Relaxed surfaces of MoZrSc2N4 (Pmmn)

Miller indices refer to the conventional cell with roughly a = 3.1 Å, b = 10.8 Å, c = 5.4 Å. A slab's termination, or an adsorbate's site, needn't be the most stable one. Unless it was free, the lattice is the bulk crystal's, which may come from another functional.

A (001) slab (4 Mo, 16 N, 8 Sc and 4 Zr atoms), relaxed in r2SCAN:
32
Lattice="3.0822 0 0 0 10.6266 0 0 0 26.5996" pbc="T T F"
Mo 0.771 7.97 7.769
N 2.312 6.648 8.393
N 2.312 9.291 8.393
Sc 0.771 5.365 9.289
Sc 0.771 10.575 9.289
N 2.312 1.21 10.141
N 2.312 4.104 10.141
Zr 2.312 7.97 10.262
Zr 0.771 2.657 10.961
N 0.771 6.592 11.12
N 0.771 9.348 11.12
Sc 2.312 0.026 11.969
Sc 2.312 5.288 11.969
N 0.771 1.33 12.838
N 0.771 3.983 12.838
Mo 0.771 7.97 12.93
Mo 2.312 2.657 13.67
N 2.312 6.644 13.762
N 2.312 9.296 13.762
Sc 0.771 5.339 14.63
Sc 0.771 10.601 14.63
N 2.312 1.278 15.48
N 2.312 4.035 15.48
Zr 2.312 7.97 15.638
Zr 0.771 2.657 16.338
N 0.771 6.523 16.459
N 0.771 9.417 16.459
Sc 2.312 0.052 17.31
Sc 2.312 5.261 17.31
N 0.771 1.335 18.207
N 0.771 3.978 18.207
Mo 2.312 2.657 18.83

A (101) slab (8 Mo, 32 N, 16 Sc and 8 Zr atoms), relaxed in r2SCAN:
64
Lattice="6.1797 0 0 0 10.6266 0 0 0 26.5791" pbc="T T F"
Zr 5.431 7.97 7.65
Mo 2.309 7.97 7.864
N 3.844 6.593 8.368
N 3.844 9.347 8.368
N 0.777 6.638 8.452
N 0.777 9.302 8.452
Sc 5.403 5.319 9.317
Sc 2.314 5.361 9.298
Sc 2.314 10.579 9.298
Sc 5.403 10.621 9.317
N 0.725 1.27 10.168
N 3.904 1.267 10.178
N 0.725 4.043 10.168
N 3.904 4.047 10.178
Mo 0.735 7.97 10.227
Zr 3.889 7.97 10.237
Zr 2.321 2.657 10.948
Mo 5.407 2.657 11.033
N 2.297 6.587 11.063
N 5.431 6.616 11.091
N 5.431 9.324 11.091
N 2.297 9.353 11.063
Sc 3.871 0.026 11.957
Sc 0.774 5.318 11.958
Sc 3.871 5.287 11.957
Sc 0.774 10.622 11.958
N 2.351 1.3 12.817
N 5.384 1.323 12.814
N 2.351 4.013 12.817
N 5.384 3.99 12.814
Zr 2.332 7.97 12.894
Mo 5.412 7.97 12.89
Zr 0.773 2.657 13.686
Mo 3.873 2.657 13.689
N 0.754 6.613 13.762
N 3.9 6.636 13.765
N 0.754 9.327 13.762
N 3.9 9.303 13.765
Sc 2.331 0.004 14.621
Sc 2.331 5.309 14.621
Sc 5.414 5.34 14.622
Sc 5.414 10.6 14.622
N 0.808 1.274 15.516
N 3.854 1.303 15.488
N 0.808 4.039 15.516
N 3.854 4.01 15.488
Mo 3.878 7.97 15.546
Zr 0.785 7.97 15.631
Zr 5.396 2.657 16.342
Mo 2.37 2.657 16.352
N 2.38 6.583 16.411
N 5.38 6.58 16.401
N 2.38 9.356 16.411
N 5.38 9.36 16.401
Sc 0.791 0.048 17.281
Sc 3.882 0.005 17.262
Sc 0.791 5.266 17.281
Sc 3.882 5.308 17.262
N 2.329 1.324 18.128
N 2.329 3.989 18.128
N 5.441 1.28 18.211
N 5.441 4.034 18.211
Mo 0.796 2.657 18.715
Zr 3.854 2.657 18.929

A (111) slab (8 Mo, 32 N, 16 Sc and 8 Zr atoms), relaxed in r2SCAN:
64
Lattice="6.1797 0 0 1.5373 10.9572 0 0 0 25.3552" pbc="T T F"
Sc 5.456 0.47 7.664
Zr 5.362 8.415 7.812
Mo 2.327 8.387 8.015
N 3.875 6.896 8.188
N 6.981 6.984 8.297
N 4.034 1.369 8.749
N 0.614 1.396 8.765
Sc 2.324 5.522 8.821
Sc 5.415 5.468 8.837
N 3.804 9.515 8.888
N 6.937 9.601 8.884
N 0.74 4.04 9.355
N 3.913 4.032 9.362
Zr 2.328 2.474 9.726
Mo 5.402 2.482 9.898
Sc 5.378 10.648 10.041
Sc 2.343 10.628 10.052
Mo 6.929 7.849 10.333
Zr 3.892 7.804 10.378
N 2.299 6.282 10.821
N 5.443 6.303 10.859
N 2.35 0.712 11.224
N 5.376 0.751 11.257
Sc 0.784 4.833 11.392
Sc 3.867 4.8 11.385
N 2.291 8.947 11.513
N 5.434 8.907 11.535
N 5.387 3.341 11.907
N 2.352 3.352 11.888
Zr 0.781 1.826 12.416
Mo 3.866 1.831 12.422
Sc 3.869 9.99 12.69
Sc 6.954 9.97 12.665
Zr 2.324 7.177 12.939
Mo 5.419 7.172 12.933
N 3.898 5.662 13.448
N 6.933 5.652 13.467
N 0.814 0.056 13.842
N 3.851 0.096 13.82
Sc 2.322 4.17 13.963
Sc 5.418 4.204 13.97
N 3.909 8.252 14.098
N 6.935 8.291 14.131
N 0.806 2.721 14.534
N 3.841 2.7 14.496
Mo 2.356 1.154 15.022
Zr 5.393 1.2 14.977
Sc 2.299 9.332 15.303
Sc 5.444 9.313 15.314
Mo 3.883 6.521 15.458
Zr 6.957 6.529 15.629
N 2.365 4.963 16
N 5.372 4.971 15.993
Sc 0.781 3.482 16.534
Sc 3.87 3.535 16.519
N 3.885 10.359 16.471
N 7.018 10.445 16.468
N 2.492 7.607 16.59
N 5.251 7.635 16.607
N 2.304 2.02 17.058
N 5.41 2.107 17.167
Mo 0.779 0.617 17.34
Zr 3.923 0.588 17.543
Sc 3.829 8.534 17.691

A (012) slab (8 Mo, 32 N, 16 Sc and 8 Zr atoms), relaxed in r2SCAN:
64
Lattice="3.0822 0 0 0 21.9177 0 0 0 27.5464" pbc="T T F"
Mo 0.771 7.662 7.775
N 2.312 9.08 8.026
Sc 0.771 10.612 8.559
N 2.312 14.84 8.628
N 2.312 6.547 8.686
N 2.312 11.975 9.05
Zr 0.771 13.744 9.407
Sc 2.312 16.448 9.787
Sc 0.771 5.521 9.892
Zr 2.312 8.311 10.182
Mo 0.771 19.268 10.374
N 2.312 20.7 10.572
N 0.771 9.86 10.659
N 2.312 4.507 11.013
N 0.771 15.389 11.041
Sc 2.312 11.378 11.124
Sc 0.771 0.241 11.195
N 0.771 7.172 11.347
N 2.312 18.144 11.292
N 2.312 1.686 11.723
N 0.771 12.85 11.678
Zr 0.771 3.287 12.167
Mo 2.312 14.314 12.207
Sc 0.771 17.094 12.427
Sc 2.312 6.106 12.495
Mo 0.771 8.961 12.757
Zr 2.312 19.876 12.779
N 2.312 10.452 13.225
N 0.771 21.434 13.281
N 2.312 16.041 13.57
N 0.771 5.048 13.656
Sc 2.312 0.983 13.794
Sc 0.771 11.939 13.753
N 2.312 7.875 13.891
N 0.771 18.799 13.976
N 0.771 2.47 14.321
N 2.312 13.406 14.265
Mo 2.312 3.961 14.79
Zr 0.771 14.964 14.767
Sc 0.771 6.816 15.051
Sc 2.312 17.746 15.12
Mo 0.771 20.526 15.339
Zr 2.312 9.635 15.38
N 0.771 11.236 15.823
N 2.312 0.072 15.868
N 2.312 5.751 16.2
N 0.771 16.696 16.255
Sc 0.771 1.544 16.422
Sc 2.312 12.681 16.352
N 0.771 8.415 16.534
N 2.312 19.451 16.506
N 2.312 3.063 16.887
N 0.771 14.14 16.975
Mo 2.312 15.572 17.172
Zr 0.771 4.612 17.364
Sc 2.312 7.402 17.654
Sc 0.771 18.392 17.759
Zr 2.312 21.095 18.14
N 0.771 0.948 18.496
N 0.771 6.376 18.861
N 0.771 20 18.918
Sc 2.312 2.31 18.987
N 0.771 3.843 19.521
Mo 2.312 5.26 19.771

A (010) slab (2 Mo, 8 N, 4 Sc and 2 Zr atoms), relaxed in RPBE:
16
Lattice="3.1111 0 0 0 5.4051 0 0 0 25.6816" pbc="T T F"
Sc 0.778 1.174 7.762
N 2.333 2.102 8.761
N 0.778 5.008 8.96
Zr 0.778 3.167 10.111
Mo 2.333 0.426 10.225
N 2.333 2.231 11.516
N 0.778 4.973 11.534
Sc 0.778 1.359 12.822
Sc 2.333 4.046 12.86
N 2.333 0.432 14.148
N 0.778 3.174 14.165
Mo 0.778 4.979 15.457
Zr 2.333 2.238 15.571
N 2.333 0.397 16.722
N 0.778 3.303 16.921
Sc 2.333 4.231 17.92

A (010) slab with CO added as an adsorbate (1 C, 4 Mo, 16 N, 1 O, 8 Sc and 4 Zr atoms), relaxed in RPBE with the first 22 atoms held:
34
Lattice="-6.2221 0 0 -3.1111 -5.4051 0 0 0 25.6816" pbc="T T F"
Sc -8.555 -4.231 6.512
Sc -5.444 -4.231 6.512
N -7 -3.303 7.511
N -3.889 -3.303 7.511
N -5.444 -0.397 7.71
N -2.333 -0.397 7.71
Zr -5.444 -2.238 8.861
Zr -2.333 -2.238 8.861
Mo -7 -4.979 8.975
Mo -3.889 -4.979 8.975
N -7 -3.174 10.266
N -3.889 -3.174 10.266
N -5.444 -0.432 10.284
N -2.333 -0.432 10.284
Sc -5.444 -4.046 11.572
Sc -2.333 -4.046 11.572
Sc -7 -1.359 11.61
Sc -3.889 -1.359 11.61
N -7 -4.973 12.898
N -3.889 -4.973 12.898
N -5.444 -2.231 12.915
N -2.333 -2.231 12.915
Mo -5.445 -0.427 14.199
Mo -2.334 -0.429 14.208
Zr -7.003 -3.148 14.333
Zr -3.886 -3.148 14.333
N -6.996 -5.013 15.456
N -3.885 -5.016 15.459
N -5.446 -2.11 15.608
N -2.336 -2.102 15.673
Sc -3.93 -1.168 16.709
Sc -0.726 -1.165 16.709
C -5.516 -0.903 18.507
O -4.404 -0.813 18.984

A (010) slab with CO added as an adsorbate (1 C, 4 Mo, 16 N, 1 O, 8 Sc and 4 Zr atoms), relaxed in RPBE with the first 22 atoms held:
34
Lattice="-6.2221 0 0 -3.1111 -5.4051 0 0 0 25.6816" pbc="T T F"
Sc -8.555 -4.231 6.512
Sc -5.444 -4.231 6.512
N -7 -3.303 7.511
N -3.889 -3.303 7.511
N -5.444 -0.397 7.71
N -2.333 -0.397 7.71
Zr -5.444 -2.238 8.861
Zr -2.333 -2.238 8.861
Mo -7 -4.979 8.975
Mo -3.889 -4.979 8.975
N -7 -3.174 10.266
N -3.889 -3.174 10.266
N -5.444 -0.432 10.284
N -2.333 -0.432 10.284
Sc -5.444 -4.046 11.572
Sc -2.333 -4.046 11.572
Sc -7 -1.359 11.61
Sc -3.889 -1.359 11.61
N -7 -4.973 12.898
N -3.889 -4.973 12.898
N -5.444 -2.231 12.915
N -2.333 -2.231 12.915
Mo -5.447 -0.428 14.198
Mo -2.333 -0.428 14.207
Zr -7.002 -3.158 14.323
Zr -3.887 -3.157 14.327
N -7.003 -5.012 15.47
N -3.888 -5.015 15.458
N -5.426 -2.113 15.631
N -2.352 -2.103 15.68
Sc -3.926 -1.165 16.691
Sc -0.743 -1.18 16.682
C -5.881 -0.885 18.741
O -5.419 -0.725 19.812
